Relaxed structures from a DFT study of V on Si's site at the 30° Shockley partial in Si (Fd-3m)

They can include metastable forms and reference structures, such as a clean host or a free molecule. Learned potentials proposed many of the starting structures, and made any amorphous part.

The defect in the dipole's cell (Si575V, net moment 1 μB), relaxed in r2SCAN:
576
Lattice="20.5541 -18.8822 0.9265 19.5229 18.8822 -0.7957 0 0 15.3992" pbc="T T T"
Si 11.992 9.029 -0.319
Si 27.572 9.816 -0.266
Si 16.502 5.888 -0.151
Si 25.389 6.667 -0.164
Si 25.366 9.017 -0.181
Si 14.227 9.827 -0.215
Si 14.243 12.202 -0.212
Si 16.556 3.532 -0.08
Si 23.237 3.527 -0.055
Si 23.179 5.88 -0.117
Si 18.728 6.668 -0.12
Si 18.707 9.025 -0.142
Si 20.931 9.806 -0.134
Si 20.937 12.163 -0.112
Si 23.157 12.947 -0.135
Si 16.489 12.965 -0.133
Si 16.537 15.326 -0.075
Si 23.19 15.304 -0.074
Si 21.028 2.74 -0.036
Si 18.782 16.11 -0.036
Si 12.383 -0.412 0.143
Si 18.926 -0.397 0.088
Si 14.556 0.388 0.072
Si 21.134 0.386 0.073
Si 12.424 -2.779 0.267
Si 25.757 -2.755 0.274
Si 28.089 -6.669 0.413
Si 10.289 -6.036 0.435
Si 10.284 -3.727 0.435
Si 30.325 -5.854 0.517
Si 30.337 -3.47 0.472
Si 8.05 -6.732 0.552
Si 5.875 -2.775 0.667
Si 32.594 -2.7 0.806
Si 5.95 -0.394 0.84
Si 3.785 0.407 0.925
Si 39.493 -0.4 1.024
Si 37.281 0.401 1.045
Si 32.779 -0.344 1.193
Si 4.062 2.761 1.155
Si 6.331 3.527 1.24
Si 6.376 5.891 1.318
Si 33.109 3.614 1.424
Si 33.131 5.95 1.477
Si 8.626 6.643 1.52
Si 28.694 6.738 1.634
Si 28.686 9.07 1.645
Si 10.877 9.833 1.583
Si 9.184 -0.624 1.716
Si 10.953 2.693 1.682
Si 30.902 2.885 1.684
Si 13.138 5.878 1.682
Si 15.355 9.036 1.724
Si 13.178 3.515 1.765
Si 26.548 3.547 1.818
Si 19.847 5.881 1.816
Si 26.505 5.9 1.756
Si 15.369 6.672 1.755
Si 22.064 6.663 1.809
Si 22.039 9.016 1.789
Si 17.588 9.813 1.777
Si 24.256 9.798 1.754
Si 24.253 12.147 1.774
Si 17.601 12.174 1.794
Si 19.832 12.954 1.818
Si 17.686 2.745 1.87
Si 24.352 2.745 1.877
Si 19.905 3.526 1.879
Si 19.879 15.312 1.88
Si 22.106 16.105 1.872
Si 15.605 -0.399 2.046
Si 22.268 -0.402 2.002
Si 28.814 -0.384 1.986
Si 11.247 0.366 2.039
Si 17.812 0.392 2.012
Si 24.467 0.392 1.981
Si 17.953 -16.121 2.08
Si 20.181 -15.325 2.067
Si 20.234 -12.967 2.144
Si 20.18 -3.537 2.121
Si 15.73 -2.753 2.131
Si 22.397 -2.755 2.131
Si 15.82 -12.157 2.199
Si 22.465 -12.183 2.164
Si 15.822 -9.808 2.228
Si 22.484 -9.823 2.197
Si 18.038 -9.026 2.191
Si 24.717 -9.045 2.247
Si 18.016 -6.673 2.181
Si 24.708 -6.683 2.229
Si 13.573 -5.903 2.243
Si 20.234 -5.891 2.174
Si 13.53 -3.55 2.194
Si 26.903 -3.534 2.237
Si 26.939 -5.897 2.309
Si 9.168 -2.884 2.326
Si 29.126 -2.712 2.316
Si 30.876 0.616 2.262
Si 29.201 -9.857 2.406
Si 11.389 -9.06 2.35
Si 11.377 -6.723 2.372
Si 31.453 -6.669 2.469
Si 6.943 -5.959 2.498
Si 6.959 -3.62 2.542
Si 33.698 -5.902 2.645
Si 33.742 -3.537 2.706
Si 7.25 0.363 2.693
Si 36.008 -2.771 2.795
Si 2.702 -0.407 2.834
Si 0.508 0.399 2.868
Si 36.272 -0.413 2.993
Si 34.108 0.394 3.042
Si 7.476 2.703 3.149
Si 34.197 2.768 3.292
Si 32.029 6.722 3.423
Si 9.748 3.429 3.537
Si 9.753 5.82 3.479
Si 11.994 9.024 3.534
Si 29.795 3.723 3.577
Si 29.79 6.031 3.559
Si 11.989 6.644 3.581
Si 14.233 9.809 3.641
Si 27.579 9.821 3.595
Si 14.324 2.737 3.733
Si 27.66 2.768 3.74
Si 16.496 5.889 3.701
Si 23.184 5.884 3.736
Si 18.724 6.667 3.732
Si 25.393 6.677 3.687
Si 18.705 9.026 3.708
Si 25.368 9.027 3.672
Si 20.93 9.808 3.716
Si 14.256 12.175 3.653
Si 20.94 12.166 3.736
Si 23.164 12.95 3.714
Si 16.496 12.952 3.726
Si 21.032 2.742 3.817
Si 16.55 3.529 3.774
Si 23.238 3.53 3.798
Si 16.55 15.311 3.792
Si 23.208 15.308 3.773
Si 18.789 16.105 3.823
Si 18.96 -0.395 3.934
Si 25.528 -0.402 3.946
Si 21.164 0.389 3.923
Si 27.698 0.401 3.887
Si 21.272 -16.118 3.982
Si 16.881 -15.313 4.031
Si 23.515 -15.325 4.013
Si 19.06 -2.749 4.036
Si 12.231 -0.427 4.049
Si 14.447 0.387 3.954
Si 16.917 -12.957 4.104
Si 23.573 -12.966 4.091
Si 19.136 -12.173 4.079
Si 19.145 -9.816 4.112
Si 21.369 -9.035 4.119
Si 21.351 -6.678 4.107
Si 16.905 -5.891 4.107
Si 23.577 -5.901 4.138
Si 16.852 -3.538 4.057
Si 23.528 -3.544 4.078
Si 12.418 -2.773 4.125
Si 25.747 -2.75 4.123
Si 25.816 -12.192 4.16
Si 12.51 -9.83 4.245
Si 25.843 -9.824 4.185
Si 14.715 -9.026 4.163
Si 14.695 -6.678 4.156
Si 28.084 -9.045 4.303
Si 28.093 -6.665 4.258
Si 10.245 -5.912 4.293
Si 10.225 -3.551 4.299
Si 30.345 -3.456 4.296
Si 8.044 -6.718 4.412
Si 30.331 -5.845 4.353
Si 5.913 -2.796 4.51
Si 32.634 -2.739 4.629
Si 6.118 -0.432 4.63
Si 3.905 0.389 4.732
Si 30.94 0.612 4.724
Si 33 -0.405 4.945
Si 39.506 -0.409 4.921
Si 37.325 0.399 4.962
Si 4.078 2.752 4.996
Si 6.343 3.515 5.074
Si 33.14 3.616 5.246
Si 6.383 5.884 5.159
Si 33.144 5.953 5.319
Si 30.944 2.862 5.398
Si 8.63 6.641 5.364
Si 10.875 9.838 5.43
Si 10.924 2.679 5.546
Si 13.129 5.867 5.537
Si 28.7 6.728 5.518
Si 28.69 9.064 5.512
Si 13.162 3.5 5.62
Si 26.505 5.901 5.609
Si 15.362 6.664 5.611
Si 15.354 9.028 5.584
Si 22.037 9.017 5.64
Si 17.588 9.807 5.631
Si 24.253 9.797 5.608
Si 24.247 12.146 5.63
Si 29.005 -0.356 5.731
Si 17.693 2.747 5.719
Si 24.354 2.744 5.732
Si 19.911 3.528 5.732
Si 26.549 3.549 5.66
Si 19.848 5.883 5.666
Si 22.066 6.664 5.66
Si 17.606 12.167 5.652
Si 19.837 12.952 5.671
Si 19.887 15.31 5.735
Si 22.116 16.106 5.718
Si 17.838 0.395 5.84
Si 17.959 -16.116 5.936
Si 20.185 -15.318 5.923
Si 15.64 -0.399 5.856
Si 22.261 -0.402 5.879
Si 24.459 0.391 5.869
Si 20.237 -12.961 5.997
Si 15.83 -12.152 6.044
Si 22.466 -12.175 6.017
Si 22.488 -9.815 6.047
Si 18.041 -9.024 6.043
Si 18.016 -6.671 6.035
Si 20.234 -5.89 6.026
Si 13.537 -3.554 6.043
Si 20.18 -3.536 5.973
Si 15.735 -2.753 5.975
Si 22.397 -2.755 5.984
Si 11.091 0.348 5.989
Si 15.825 -9.804 6.078
Si 24.722 -9.036 6.098
Si 24.718 -6.673 6.077
Si 13.578 -5.906 6.086
Si 26.925 -3.515 6.076
Si 29.16 -2.692 6.148
Si 11.39 -9.063 6.175
Si 11.38 -6.727 6.173
Si 26.952 -5.883 6.153
Si 29.202 -9.858 6.253
Si 31.447 -6.661 6.317
Si 9.141 -2.873 6.305
Si 6.934 -5.958 6.359
Si 6.94 -3.621 6.425
Si 33.698 -5.915 6.497
Si 33.747 -3.554 6.558
Si 2.764 -0.406 6.65
Si 7.083 0.391 6.646
Si 36.004 -2.772 6.65
Si 0.569 0.397 6.708
Si 36.215 -0.408 6.871
Si 34.038 0.425 6.902
Si 9.137 -0.62 6.958
Si 7.445 2.721 7.019
Si 34.179 2.782 7.144
Si 9.745 5.827 7.333
Si 32.038 6.722 7.267
Si 9.731 3.439 7.393
Si 29.863 3.557 7.404
Si 29.839 5.914 7.395
Si 11.984 6.648 7.431
Si 11.992 9.029 7.383
Si 27.572 9.819 7.446
Si 25.391 6.666 7.541
Si 25.366 9.017 7.524
Si 14.229 9.817 7.497
Si 14.25 12.187 7.517
Si 14.335 2.736 7.579
Si 27.679 2.772 7.576
Si 16.555 3.534 7.622
Si 16.501 5.89 7.553
Si 23.181 5.88 7.589
Si 18.727 6.669 7.583
Si 18.705 9.026 7.562
Si 20.93 9.807 7.569
Si 20.935 12.164 7.592
Si 23.156 12.949 7.568
Si 16.494 12.956 7.577
Si 16.547 15.315 7.648
Si 23.188 15.305 7.63
Si 27.884 0.432 7.684
Si 21.036 2.74 7.672
Si 23.248 3.527 7.655
Si 18.791 16.107 7.674
Si 21.284 -16.117 7.83
Si 12.38 -0.411 7.843
Si 18.933 -0.396 7.798
Si 25.67 -0.396 7.765
Si 14.553 0.389 7.774
Si 21.145 0.387 7.788
Si 16.875 -15.314 7.884
Si 23.525 -15.327 7.856
Si 23.579 -12.967 7.936
Si 19.136 -12.172 7.931
Si 16.847 -3.535 7.909
Si 23.542 -3.535 7.924
Si 19.057 -2.749 7.888
Si 16.915 -12.957 7.954
Si 25.822 -12.197 8.005
Si 19.149 -9.815 7.963
Si 25.846 -9.827 8.032
Si 14.712 -9.03 8.014
Si 21.373 -9.032 7.97
Si 14.686 -6.68 8.009
Si 21.359 -6.674 7.956
Si 16.898 -5.889 7.959
Si 23.586 -5.894 7.986
Si 12.423 -2.779 7.967
Si 25.77 -2.748 7.966
Si 12.498 -9.814 8.094
Si 28.093 -6.665 8.106
Si 10.288 -6.034 8.136
Si 10.283 -3.725 8.136
Si 30.338 -3.445 8.147
Si 28.085 -9.046 8.15
Si 30.328 -5.839 8.206
Si 8.049 -6.729 8.259
Si 5.873 -2.773 8.37
Si 32.627 -2.763 8.478
Si 5.944 -0.392 8.545
Si 3.778 0.408 8.634
Si 32.996 -0.44 8.797
Si 39.531 -0.406 8.758
Si 37.336 0.396 8.808
Si 4.06 2.762 8.858
Si 6.329 3.527 8.941
Si 6.375 5.892 9.018
Si 33.143 3.605 9.122
Si 33.143 5.945 9.167
Si 8.625 6.645 9.219
Si 30.954 2.829 9.347
Si 28.716 6.704 9.327
Si 28.696 9.048 9.344
Si 10.874 9.84 9.28
Si 9.182 -0.623 9.415
Si 10.951 2.693 9.381
Si 13.137 5.879 9.382
Si 15.354 9.035 9.435
Si 13.175 3.516 9.465
Si 26.587 3.539 9.516
Si 19.846 5.881 9.517
Si 26.52 5.893 9.457
Si 15.367 6.671 9.461
Si 22.064 6.663 9.51
Si 22.039 9.017 9.491
Si 17.587 9.813 9.483
Si 24.255 9.798 9.456
Si 24.253 12.148 9.475
Si 17.6 12.173 9.507
Si 19.831 12.955 9.524
Si 31.086 0.518 9.639
Si 17.686 2.745 9.57
Si 24.383 2.742 9.585
Si 19.905 3.527 9.58
Si 19.878 15.312 9.592
Si 22.105 16.106 9.578
Si 15.602 -0.4 9.746
Si 22.312 -0.4 9.709
Si 28.927 -0.382 9.68
Si 11.244 0.367 9.738
Si 17.809 0.392 9.713
Si 24.535 0.389 9.683
Si 17.959 -16.117 9.787
Si 20.186 -15.322 9.771
Si 20.238 -12.964 9.846
Si 20.189 -3.533 9.821
Si 15.729 -2.753 9.832
Si 22.411 -2.754 9.831
Si 15.829 -12.156 9.897
Si 22.469 -12.18 9.865
Si 15.826 -9.807 9.926
Si 22.488 -9.82 9.897
Si 18.042 -9.024 9.891
Si 24.721 -9.042 9.946
Si 18.021 -6.671 9.881
Si 24.714 -6.678 9.926
Si 13.573 -5.905 9.943
Si 20.239 -5.888 9.874
Si 13.529 -3.552 9.893
Si 26.919 -3.53 9.925
Si 11.391 -9.063 10.048
Si 26.948 -5.895 10.005
Si 9.168 -2.883 10.026
Si 29.149 -2.719 10.024
Si 29.2 -9.854 10.105
Si 11.377 -6.725 10.071
Si 31.445 -6.659 10.169
Si 6.942 -5.957 10.201
Si 6.959 -3.618 10.244
Si 33.687 -5.885 10.36
Si 33.714 -3.515 10.442
Si 7.25 0.365 10.393
Si 35.99 -2.766 10.501
Si 2.704 -0.407 10.553
Si 0.511 0.397 10.601
Si 36.228 -0.408 10.723
Si 34.037 0.374 10.805
Si 7.476 2.704 10.849
Si 34.193 2.753 11.003
Si 32.043 6.711 11.118
Si 9.747 3.431 11.237
Si 9.752 5.822 11.178
Si 11.991 9.029 11.233
Si 29.878 3.655 11.315
Si 29.817 5.984 11.251
Si 11.988 6.648 11.28
Si 14.226 9.821 11.347
Si 27.585 9.81 11.289
Si 14.321 2.736 11.431
Si 16.496 5.886 11.402
Si 23.188 5.881 11.433
Si 18.723 6.667 11.432
Si 25.399 6.671 11.385
Si 18.705 9.025 11.41
Si 25.372 9.022 11.369
Si 20.93 9.808 11.417
Si 14.242 12.193 11.365
Si 20.942 12.166 11.438
Si 23.165 12.95 11.414
Si 16.485 12.963 11.431
Si 21.038 2.741 11.513
Si 27.696 2.767 11.461
Si 16.548 3.527 11.472
Si 23.247 3.527 11.494
Si 16.528 15.325 11.501
Si 23.21 15.308 11.474
Si 18.772 16.107 11.528
Si 18.965 -0.396 11.628
Si 21.173 0.388 11.614
Si 27.778 0.397 11.614
Si 21.269 -16.118 11.689
Si 16.874 -15.315 11.736
Si 23.512 -15.325 11.716
Si 19.062 -2.75 11.733
Si 12.228 -0.429 11.748
Si 25.591 -0.428 11.666
Si 14.443 0.386 11.652
Si 16.915 -12.959 11.807
Si 23.572 -12.966 11.793
Si 19.135 -12.173 11.78
Si 19.147 -9.815 11.813
Si 21.372 -9.033 11.819
Si 21.356 -6.675 11.807
Si 16.905 -5.893 11.806
Si 23.585 -5.899 11.838
Si 16.853 -3.54 11.756
Si 23.54 -3.541 11.779
Si 12.417 -2.774 11.824
Si 25.776 -2.774 11.83
V 30.2 0.956 11.843
Si 25.815 -12.193 11.861
Si 12.509 -9.837 11.942
Si 25.841 -9.826 11.885
Si 14.715 -9.032 11.862
Si 14.694 -6.681 11.855
Si 28.08 -9.048 12.003
Si 28.087 -6.67 11.96
Si 10.245 -5.914 11.992
Si 10.225 -3.553 11.998
Si 30.335 -3.468 12.011
Si 8.047 -6.725 12.108
Si 30.317 -5.849 12.056
Si 5.914 -2.793 12.211
Si 32.553 -2.604 12.31
Si 6.126 -0.431 12.332
Si 3.916 0.389 12.437
Si 32.454 -0.18 12.487
Si 39.462 -0.407 12.641
Si 37.262 0.397 12.695
Si 4.08 2.753 12.697
Si 6.344 3.517 12.775
Si 6.384 5.885 12.86
Si 33.127 3.613 12.959
Si 33.138 5.948 13.023
Si 8.63 6.643 13.065
Si 10.874 9.842 13.131
Si 10.924 2.679 13.246
Si 30.962 2.804 13.23
Si 13.128 5.868 13.235
Si 28.71 6.703 13.209
Si 28.695 9.046 13.2
Si 13.161 3.501 13.319
Si 26.509 5.893 13.305
Si 15.361 6.663 13.31
Si 15.353 9.028 13.28
Si 22.039 9.015 13.337
Si 17.587 9.809 13.329
Si 24.255 9.795 13.303
Si 24.25 12.144 13.327
Si 17.604 12.169 13.348
Si 17.691 2.745 13.414
Si 24.36 2.742 13.427
Si 19.908 3.527 13.424
Si 26.56 3.539 13.377
Si 19.849 5.882 13.362
Si 22.066 6.662 13.354
Si 19.835 12.953 13.369
Si 19.884 15.311 13.43
Si 22.115 16.106 13.416
Si 17.835 0.393 13.531
Si 17.944 -16.118 13.644
Si 20.173 -15.321 13.627
Si 15.637 -0.4 13.55
Si 22.266 -0.405 13.564
Si 29.173 -0.331 13.614
Si 24.469 0.389 13.563
Si 20.231 -12.963 13.699
Si 15.823 -12.154 13.745
Si 22.462 -12.176 13.718
Si 22.487 -9.816 13.748
Si 18.039 -9.025 13.742
Si 18.016 -6.672 13.734
Si 20.234 -5.891 13.725
Si 13.536 -3.556 13.741
Si 20.181 -3.537 13.671
Si 15.734 -2.754 13.672
Si 22.4 -2.758 13.682
Si 11.093 0.348 13.689
Si 15.824 -9.806 13.778
Si 24.721 -9.036 13.798
Si 24.72 -6.671 13.78
Si 13.578 -5.909 13.784
Si 26.939 -3.511 13.797
Si 11.391 -9.069 13.872
Si 11.38 -6.732 13.871
Si 26.956 -5.882 13.859
Si 29.182 -2.694 13.887
Si 29.201 -9.856 13.954
Si 31.439 -6.658 14.017
Si 9.144 -2.874 14.004
Si 6.936 -5.96 14.054
Si 6.943 -3.623 14.122
Si 33.669 -5.852 14.188
Si 33.685 -3.465 14.239
Si 35.956 -2.742 14.346
Si 2.763 -0.407 14.346
Si 7.091 0.392 14.345
Si 0.566 0.397 14.4
Si 36.004 -0.369 14.549
Si 33.734 0.438 14.54
Si 9.143 -0.621 14.659
Si 7.448 2.722 14.719
Si 34.142 2.765 14.859
Si 9.747 5.828 15.032
Si 32.029 6.721 14.972
Si 9.734 3.44 15.093
Si 29.837 3.59 15.136
Si 29.823 5.935 15.118
Si 11.986 6.649 15.13
Si 14.335 2.736 15.277
Si 27.664 2.759 15.301
Si 27.809 0.405 15.388
Si 21.282 -16.119 15.528
Si 25.611 -0.405 15.482
Si 16.846 -15.326 15.589
Si 23.524 -15.327 15.555
Si 23.578 -12.968 15.636
Si 19.124 -12.179 15.631
Si 16.845 -3.536 15.607
Si 23.532 -3.542 15.627
Si 19.054 -2.75 15.585
Si 16.901 -12.967 15.656
Si 25.821 -12.198 15.705
Si 19.143 -9.821 15.663
Si 25.844 -9.829 15.733
Si 14.709 -9.03 15.714
Si 21.367 -9.036 15.67
Si 14.684 -6.681 15.708
Si 21.354 -6.679 15.657
Si 16.896 -5.89 15.658
Si 23.58 -5.899 15.688
Si 12.495 -9.816 15.795
Si 28.082 -9.048 15.852
